Relaxed surfaces of GaTi4Se4S4 (F-43m)

Miller indices refer to the conventional cell with roughly a = 10.4 Å. A slab's termination, or an adsorbate's site, needn't be the most stable one. Unless it was free, the lattice is the bulk crystal's, which may come from another functional.

A (100) slab with O added as an adsorbate (2 Ga, 1 O, 8 S, 8 Se and 8 Ti atoms, net moment 1.9 μB), relaxed in r2SCAN with the first 13 atoms held:
27
Lattice="7.3278 0 0 0 7.3278 0 0 0 22.6578" pbc="T T F"
Se 2.028 0 5.964
Se 5.3 0 5.964
S 1.999 3.664 6.327
S 5.329 3.664 6.327
Ti 3.664 1.973 6.639
Ti 3.664 5.355 6.639
Ga 0 0 7.302
Se 0 1.949 8.793
Ti 2.072 3.664 8.751
Ti 5.256 3.664 8.751
Se 0 5.379 8.793
S 3.664 1.863 8.908
S 3.664 5.465 8.908
S 1.836 0 11.313
S 5.62 0 11.25
Se 5.698 3.664 11.293
Ti 0.151 1.571 11.439
Se 1.782 3.664 11.413
Ti 0.151 5.757 11.439
Ga 3.803 3.664 12.827
Ti 5.551 0 13.514
S 7.201 1.688 13.789
S 7.201 5.64 13.789
Ti 1.682 0 14.24
Se 3.756 1.704 14.219
Se 3.756 5.624 14.219
O 1.563 0 15.839

A (100) slab (2 Ga, 8 S, 8 Se and 8 Ti atoms), relaxed in r2SCAN with the first 13 atoms held:
26
Lattice="7.3278 0 0 0 7.3278 0 0 0 22.6578" pbc="T T F"
Se 2.028 0 5.964
Se 5.3 0 5.964
S 1.999 3.664 6.327
S 5.329 3.664 6.327
Ti 3.664 1.973 6.639
Ti 3.664 5.355 6.639
Ga 0 0 7.302
Se 0 1.949 8.793
Ti 2.072 3.664 8.751
Ti 5.256 3.664 8.751
Se 0 5.379 8.793
S 3.664 1.863 8.908
S 3.664 5.465 8.908
S 1.822 0 11.234
S 5.553 0 11.257
Ti 0.041 1.599 11.408
Se 1.736 3.664 11.381
Se 5.629 3.664 11.35
Ti 0.041 5.729 11.408
Ga 3.702 3.664 12.863
Ti 1.685 0 13.508
Ti 5.631 0 13.52
S 7.313 1.665 13.83
S 7.313 5.663 13.83
Se 3.671 1.634 14.193
Se 3.671 5.693 14.193

A (100) slab with CO added as an adsorbate (1 C, 2 Ga, 1 O, 8 S, 8 Se and 8 Ti atoms), relaxed in r2SCAN with the first 13 atoms held:
28
Lattice="7.3278 0 0 0 7.3278 0 0 0 22.6578" pbc="T T F"
Se 2.028 0 5.964
Se 5.3 0 5.964
S 1.999 3.664 6.327
S 5.329 3.664 6.327
Ti 3.664 1.973 6.639
Ti 3.664 5.355 6.639
Ga 0 0 7.302
Se 0 1.949 8.793
Ti 2.072 3.664 8.751
Ti 5.256 3.664 8.751
Se 0 5.379 8.793
S 3.664 1.863 8.908
S 3.664 5.465 8.908
S 5.572 0 11.242
S 1.846 0 11.275
Se 5.669 3.664 11.322
Ti 0.084 1.572 11.421
Se 1.748 3.664 11.387
Ti 0.084 5.756 11.421
Ga 3.741 3.664 12.814
Ti 5.566 0 13.495
Ti 1.625 0 13.641
S 7.235 1.689 13.822
S 7.235 5.639 13.822
Se 3.688 1.665 14.183
Se 3.688 5.663 14.183
C 1.549 0 15.82
O 1.473 0 16.948

A (100) slab (2 Ga, 8 S, 8 Se and 8 Ti atoms), relaxed in HSE06+D4 with the first 13 atoms held:
26
Lattice="7.3278 0 0 0 7.3278 0 0 0 22.6578" pbc="T T F"
Se 2.028 0 5.964
Se 5.3 0 5.964
S 1.999 3.664 6.327
S 5.329 3.664 6.327
Ti 3.664 1.973 6.639
Ti 3.664 5.355 6.639
Ga 0 0 7.302
Se 0 1.949 8.793
Ti 2.072 3.664 8.751
Ti 5.256 3.664 8.751
Se 0 5.379 8.793
S 3.664 1.863 8.908
S 3.664 5.465 8.908
S 1.751 0.001 11.197
S 5.529 7.326 11.196
Se 1.671 3.629 11.346
Se 5.59 3.633 11.335
Ti 7.308 5.627 11.345
Ti 7.304 1.53 11.467
Ga 3.627 3.729 12.785
Ti 1.683 0.077 13.472
Ti 5.596 0.076 13.462
S 7.297 1.715 13.818
S 7.3 5.736 13.786
Se 3.641 1.693 14.126
Se 3.641 5.736 14.11

A (100) slab with O added as an adsorbate (2 Ga, 1 O, 8 S, 8 Se and 8 Ti atoms, net moment 2 μB), relaxed in HSE06+D4 with the first 13 atoms held:
27
Lattice="7.3278 0 0 0 7.3278 0 0 0 22.6578" pbc="T T F"
Se 2.028 0 5.964
Se 5.3 0 5.964
S 1.999 3.664 6.327
S 5.329 3.664 6.327
Ti 3.664 1.973 6.639
Ti 3.664 5.355 6.639
Ga 0 0 7.302
Se 0 1.949 8.793
Ti 2.072 3.664 8.751
Ti 5.256 3.664 8.751
Se 0 5.379 8.793
S 3.664 1.863 8.908
S 3.664 5.465 8.908
S 5.591 0 11.188
S 1.812 0 11.269
Se 5.696 3.664 11.262
Ti 0.118 1.542 11.391
Se 1.711 3.664 11.385
Ti 0.118 5.786 11.391
Ga 3.757 3.664 12.728
Ti 5.499 0 13.433
S 7.132 1.676 13.723
S 7.132 5.652 13.723
Ti 1.628 0 14.147
Se 3.708 1.691 14.103
Se 3.708 5.636 14.103
O 1.545 0 15.733

A (100) slab with CO added as an adsorbate (1 C, 2 Ga, 1 O, 8 S, 8 Se and 8 Ti atoms), relaxed in HSE06+D4 with the first 13 atoms held:
28
Lattice="7.3278 0 0 0 7.3278 0 0 0 22.6578" pbc="T T F"
Se 2.028 0 5.964
Se 5.3 0 5.964
S 1.999 3.664 6.327
S 5.329 3.664 6.327
Ti 3.664 1.973 6.639
Ti 3.664 5.355 6.639
Ga 0 0 7.302
Se 0 1.949 8.793
Ti 2.072 3.664 8.751
Ti 5.256 3.664 8.751
Se 0 5.379 8.793
S 3.664 1.863 8.908
S 3.664 5.465 8.908
S 5.528 0 11.178
S 1.705 0 11.258
Se 5.577 3.664 11.328
Ti 7.315 1.635 11.43
Se 1.688 3.664 11.353
Ti 7.315 5.693 11.43
Ga 3.632 3.664 12.799
Ti 5.606 0 13.413
Ti 1.667 0 13.679
S 7.204 1.668 13.844
S 7.204 5.659 13.844
Se 3.668 1.655 14.118
Se 3.668 5.673 14.118
C 1.63 0 15.882
O 1.601 0 17.003
